Relaxed structures from a DFT study of the aqueous equilibrium [Co(H2O)6]²⁺ + C4H13N3 ⇌ [Co(C4H13N3)(H2O)3]²⁺ + 3 H2O; ligand, in any protonation state: diethylenetriamine

They can include metastable forms and fragments. Learned potentials proposed many of the starting structures.

A dissolved species (4 C, 1 Co, 19 H, 3 N and 3 O atoms, charge +2, quartet), relaxed in B3LYP-D4 in a continuum of water:
30
pbc="F F F"
Co -0.101 0.871 -0.225
N 1.562 0.565 1.091
C 1.867 -0.879 1.193
C 1.547 -1.573 -0.127
N 0.162 -1.261 -0.538
C -0.879 -2.004 0.207
C -2.137 -1.16 0.354
N -1.769 0.162 0.907
H 2.361 1.068 0.697
H 1.413 0.962 2.021
H 1.249 -1.296 2.002
H 2.92 -1.058 1.462
H 2.219 -1.204 -0.917
H 1.708 -2.66 -0.029
H 0.059 -1.452 -1.536
H -1.113 -2.962 -0.285
H -0.489 -2.238 1.208
H -2.609 -0.998 -0.626
H -2.867 -1.685 0.992
H -1.526 0.07 1.897
H -2.567 0.799 0.868
O -0.297 2.967 0.213
O 1.312 1.354 -1.828
O -1.585 1.288 -1.799
H -1.167 3.26 0.529
H 2.237 1.083 -1.718
H -1.955 0.506 -2.238
H 0.345 3.345 0.835
H -1.245 1.842 -2.52
H 1.346 2.289 -2.088

A dissolved species (4 C, 1 Co, 17 H, 3 N and 2 O atoms, charge +2, quartet), relaxed in B3LYP-D4 in a continuum of water:
27
pbc="F F F"
Co -0.864 0.005 0.596
N 0.649 -0.873 1.742
C 1.937 -0.872 1.013
C 2.087 0.45 0.27
N 0.885 0.708 -0.543
C 0.848 0.022 -1.849
C -0.591 -0.025 -2.34
N -1.425 -0.669 -1.299
H 0.407 -1.822 2.04
H 0.733 -0.325 2.605
H 1.92 -1.713 0.305
H 2.789 -1.023 1.693
H 3.005 0.44 -0.343
H 2.178 1.273 0.996
H 0.8 1.713 -0.703
H 1.496 0.521 -2.589
H 1.224 -1.004 -1.716
H -0.972 0.996 -2.493
H -0.655 -0.561 -3.3
H -1.302 -1.686 -1.33
H -2.419 -0.506 -1.482
O -2.507 -0.787 1.646
O -1.248 1.975 1.144
H -3.391 -0.559 1.313
H -2.538 -0.62 2.602
H -2.16 2.214 1.375
H -0.888 2.728 0.647

A dissolved species (4 C, 1 Co, 21 H, 3 N and 4 O atoms, charge +2, quartet), relaxed in B3LYP-D4 in a continuum of water:
33
pbc="F F F"
Co 1.002 0.528 -0.205
N -0.2 -1.431 2.565
C -1.573 -1.219 2.076
C -1.682 -1.043 0.566
N -1.156 0.25 0.067
C -1.736 0.64 -1.242
C -0.907 0.079 -2.387
N 0.471 0.599 -2.265
H -0.216 -1.557 3.579
H 0.177 -2.301 2.18
H -1.981 -0.325 2.576
H -2.227 -2.065 2.35
H -1.178 -1.869 0.043
H -2.754 -1.111 0.313
H -1.428 0.966 0.745
H -2.783 0.302 -1.324
H -1.735 1.74 -1.297
H -1.365 0.347 -3.352
H -0.865 -1.019 -2.327
H 1.112 0.064 -2.856
H 0.514 1.564 -2.602
O 3.119 0.917 -0.543
O 1.418 -1.595 -0.331
O 0.806 2.689 -0.1
O 1.505 0.405 1.825
H 3.726 0.302 -0.1
H -0.085 3.057 -0.214
H 0.828 -0.29 2.208
H 2.349 -1.795 -0.519
H 1.38 1.228 2.322
H 1.15 3.094 0.712
H 0.908 -2.089 -0.992
H 3.407 0.938 -1.469

A dissolved species (4 C, 1 Co, 21 H, 3 N and 4 O atoms, charge +2, quartet), relaxed in B3LYP-D4 in a continuum of water:
33
pbc="F F F"
Co 0.198 0.624 0.898
N -1.341 2.019 0.384
C -2.345 1.314 -0.436
C -1.631 0.416 -1.43
N -0.749 -0.544 -0.73
C 0.021 -1.339 -1.708
C 0.734 -2.549 -1.126
N 2.01 -2.212 -0.445
H -1.775 2.432 1.212
H -0.941 2.799 -0.144
H -3.007 2.012 -0.972
H -2.973 0.708 0.236
H -2.364 -0.114 -2.063
H -1.001 1.026 -2.097
H -1.351 -1.195 -0.217
H 0.743 -0.675 -2.211
H -0.663 -1.715 -2.489
H 0.958 -3.25 -1.941
H 0.095 -3.071 -0.398
H 2.482 -3.064 -0.126
H 1.853 -1.544 0.453
O 0.85 2.031 2.493
O 1.551 -0.693 1.559
O -1.237 -0.247 2.358
O 1.603 1.556 -0.488
H 2.654 -1.74 -1.09
H 1.64 1.726 2.968
H 1.07 2.926 2.188
H 2.374 -0.266 1.836
H -2.074 -0.59 2.007
H -0.836 -0.992 2.833
H 2.239 2.169 -0.085
H 1.211 2.045 -1.229

A dissolved species (4 C, 1 Co, 19 H, 3 N and 3 O atoms, charge +2, doublet), relaxed in B3LYP-D4 in a continuum of water:
30
pbc="F F F"
Co -0.175 -0.682 -0.141
N 1.773 -1.11 -0.13
C 2.516 0.019 0.493
C 1.772 1.309 0.18
N 0.361 1.072 0.547
C -0.644 2.069 0.127
C -2.004 1.442 0.399
N -2.021 0.082 -0.207
H 2.058 -1.217 -1.107
H 2.017 -1.99 0.333
H 3.559 0.062 0.143
H 2.529 -0.147 1.58
H 2.197 2.164 0.731
H 1.814 1.537 -0.895
H 0.311 0.984 1.568
H -0.508 2.264 -0.947
H -0.524 3.021 0.669
H -2.148 1.327 1.483
H -2.82 2.069 0.011
H -2.295 0.146 -1.192
H -2.735 -0.494 0.245
O 0.121 -0.082 -2.396
O -0.465 -1.462 2.013
O -0.679 -2.515 -0.853
H -0.378 0.703 -2.67
H -0.201 -0.788 -2.978
H -1.343 -1.843 2.171
H 0.154 -2.168 2.254
H -0.685 -3.195 -0.159
H -1.555 -2.574 -1.27

A dissolved species (4 C, 1 Co, 17 H, 3 N and 2 O atoms, charge +2, doublet), relaxed in B3LYP-D4 in a continuum of water:
27
pbc="F F F"
Co 0.028 0.804 -0.113
N -1.04 0.478 -1.76
C -1.337 -0.977 -1.862
C -0.144 -1.731 -1.298
N 0.133 -1.139 0.03
C 1.413 -1.499 0.681
C 1.579 -0.546 1.853
N 1.386 0.838 1.341
H -0.476 0.773 -2.564
H -1.905 1.023 -1.816
H -1.549 -1.275 -2.899
H -2.232 -1.18 -1.256
H -0.343 -2.812 -1.224
H 0.745 -1.582 -1.928
H -0.631 -1.404 0.663
H 1.418 -2.551 1.007
H 2.219 -1.357 -0.055
H 0.8 -0.737 2.606
H 2.56 -0.667 2.336
H 2.266 1.185 0.944
H 1.163 1.474 2.112
O -1.722 0.893 1.257
O 0.121 2.775 -0.424
H -1.576 1.462 2.03
H -2.525 1.244 0.842
H -0.652 3.178 -0.854
H 0.302 3.332 0.351

A dissolved species (4 C, 1 Co, 17 H, 3 N and 2 O atoms, charge +2, doublet), relaxed in B3LYP-D4 in a continuum of water:
27
pbc="F F F"
Co -0.315 -0.653 0.371
N -0.632 -1.391 -1.45
C -0.187 -0.391 -2.459
C 1.019 0.337 -1.888
N 0.625 0.797 -0.537
C 1.697 1.301 0.35
C 1.087 1.41 1.738
N 0.437 0.108 2.049
H -0.076 -2.247 -1.543
H -1.601 -1.67 -1.63
H 0.048 -0.866 -3.423
H -1.013 0.317 -2.618
H 1.873 -0.348 -1.778
H 1.327 1.18 -2.526
H -0.075 1.54 -0.645
H 2.089 2.268 -0.001
H 2.518 0.567 0.342
H 0.306 2.185 1.745
H 1.843 1.676 2.491
H -0.245 0.221 2.804
H 1.138 -0.55 2.407
O -1.06 -2.265 1.287
O -2.209 0.513 0.435
H -1.335 -2.146 2.211
H -1.811 -2.699 0.849
H -2.469 0.773 1.333
H -2.977 0.032 0.087

A dissolved species (4 C, 1 Co, 17 H, 3 N and 2 O atoms, charge +2, doublet), relaxed in B3LYP-D4 in a continuum of water:
27
pbc="F F F"
Co -0.622 -0.406 -0.355
N -1.852 0.471 0.938
C -1.078 1.446 1.755
C 0.317 0.876 1.954
N 0.811 0.506 0.608
C 2.036 -0.323 0.536
C 2.14 -0.807 -0.901
N 0.831 -1.411 -1.269
H -2.655 0.931 0.501
H -2.246 -0.253 1.548
H -1.571 1.65 2.717
H -1.021 2.388 1.19
H 0.988 1.598 2.445
H 0.281 -0.039 2.565
H 0.984 1.372 0.085
H 2.927 0.247 0.841
H 1.912 -1.173 1.225
H 2.317 0.047 -1.573
H 2.967 -1.521 -1.028
H 0.735 -1.459 -2.288
H 0.795 -2.383 -0.943
O -2.105 -1.419 -1.238
O -0.764 1.227 -1.864
H -2.731 -1.867 -0.646
H -0.009 1.255 -2.473
H -1.541 1.136 -2.439
H -1.845 -2.089 -1.892

A dissolved species with 12 outer waters (4 C, 1 Co, 43 H, 3 N and 15 O atoms, charge +2, quartet), relaxed in B3LYP-D4 in a continuum of water:
66
pbc="F F F"
Co -0.155 -0.645 -0.284
N 1.089 -1.302 1.331
C 0.993 -2.765 1.489
C 0.796 -3.423 0.127
N -0.352 -2.809 -0.567
C -1.673 -3.263 -0.079
C -2.684 -2.125 -0.125
N -2.11 -0.947 0.555
H 2.055 -1.031 1.138
H 0.817 -0.836 2.204
H 0.134 -2.98 2.141
H 1.886 -3.187 1.979
H 1.688 -3.261 -0.497
H 0.665 -4.513 0.247
H -0.279 -3.01 -1.563
H -2.037 -4.124 -0.662
H -1.564 -3.598 0.963
H -2.898 -1.843 -1.165
H -3.631 -2.45 0.337
H -2.053 -1.116 1.562
H -2.722 -0.14 0.439
O 0.045 1.426 0.203
O 1.638 -0.502 -1.575
O -1.201 -0.001 -2.126
H -0.753 1.82 0.636
H 2.458 -0.295 -1.055
H -1.381 -0.772 -2.727
H 0.839 1.625 0.771
H -0.591 0.574 -2.644
H 1.521 0.24 -2.212
O 0.816 1.472 -3.299
H 1.029 1.639 -4.229
H 0.809 2.345 -2.839
O 2.597 4.453 0.244
H 1.891 4.245 -0.413
H 2.273 5.23 0.725
O -2.564 0.882 3.285
H -2.919 1.433 3.998
H -2.54 1.469 2.491
O 0.638 3.51 -1.503
H 0.337 2.781 -0.905
H -0.133 4.088 -1.612
O 1.289 -2.567 -3.397
H 1.905 -2.466 -4.138
H 1.53 -1.858 -2.756
O 1.86 1.811 4.135
H 1.16 1.112 4.107
H 2.581 1.429 4.658
O -3.337 1.53 -1.308
H -2.596 0.995 -1.684
H -3.553 2.186 -1.987
O -0.082 -0.088 3.847
H -0.195 -0.718 4.574
H -0.99 0.269 3.664
O -1.395 -2.132 -3.782
H -0.423 -2.316 -3.785
H -1.618 -1.904 -4.697
O -2.322 2.435 1.035
H -2.772 2.198 0.18
H -2.397 3.397 1.124
O 2.327 2 1.464
H 2.483 2.932 1.18
H 2.247 1.99 2.451
O 3.702 0.127 0.056
H 4.516 0.489 -0.324
H 3.306 0.857 0.596
